Relaxed crystal structures

WB2 (P63/mmc), relaxed in r2SCAN+rVV10:
{"group": "P6_3/mmc", "cell": {"a": 3.007, "c": 13.951}, "sites": [["W", "4f", "1/3", "2/3", 0.6354], ["B", "2b", 0, 0, 0.25], ["B", "2c", "1/3", "2/3", 0.25], ["B", "4f", "1/3", "2/3", 0.0233]]}

ReB2 (P63/mmc), relaxed in r2SCAN+rVV10:
{"group": "P6_3/mmc", "cell": {"a": 2.898, "c": 7.458}, "sites": [["Re", "2c", "1/3", "2/3", 0.25], ["B", "4f", "1/3", "2/3", 0.5482]]}

OsB2 (P63/mmc), relaxed in r2SCAN+rVV10:
{"group": "P6_3/mmc", "cell": {"a": 2.922, "c": 7.299}, "sites": [["Os", "2c", "1/3", "2/3", 0.25], ["B", "4f", "1/3", "2/3", 0.5525]]}

TaB2 (P6/mmm), relaxed in LDA:
{"group": "P6/mmm", "cell": {"a": 3.065, "c": 3.264}, "sites": [["Ta", "1a", 0, 0, 0], ["B", "2d", "1/3", "2/3", 0.5]]}
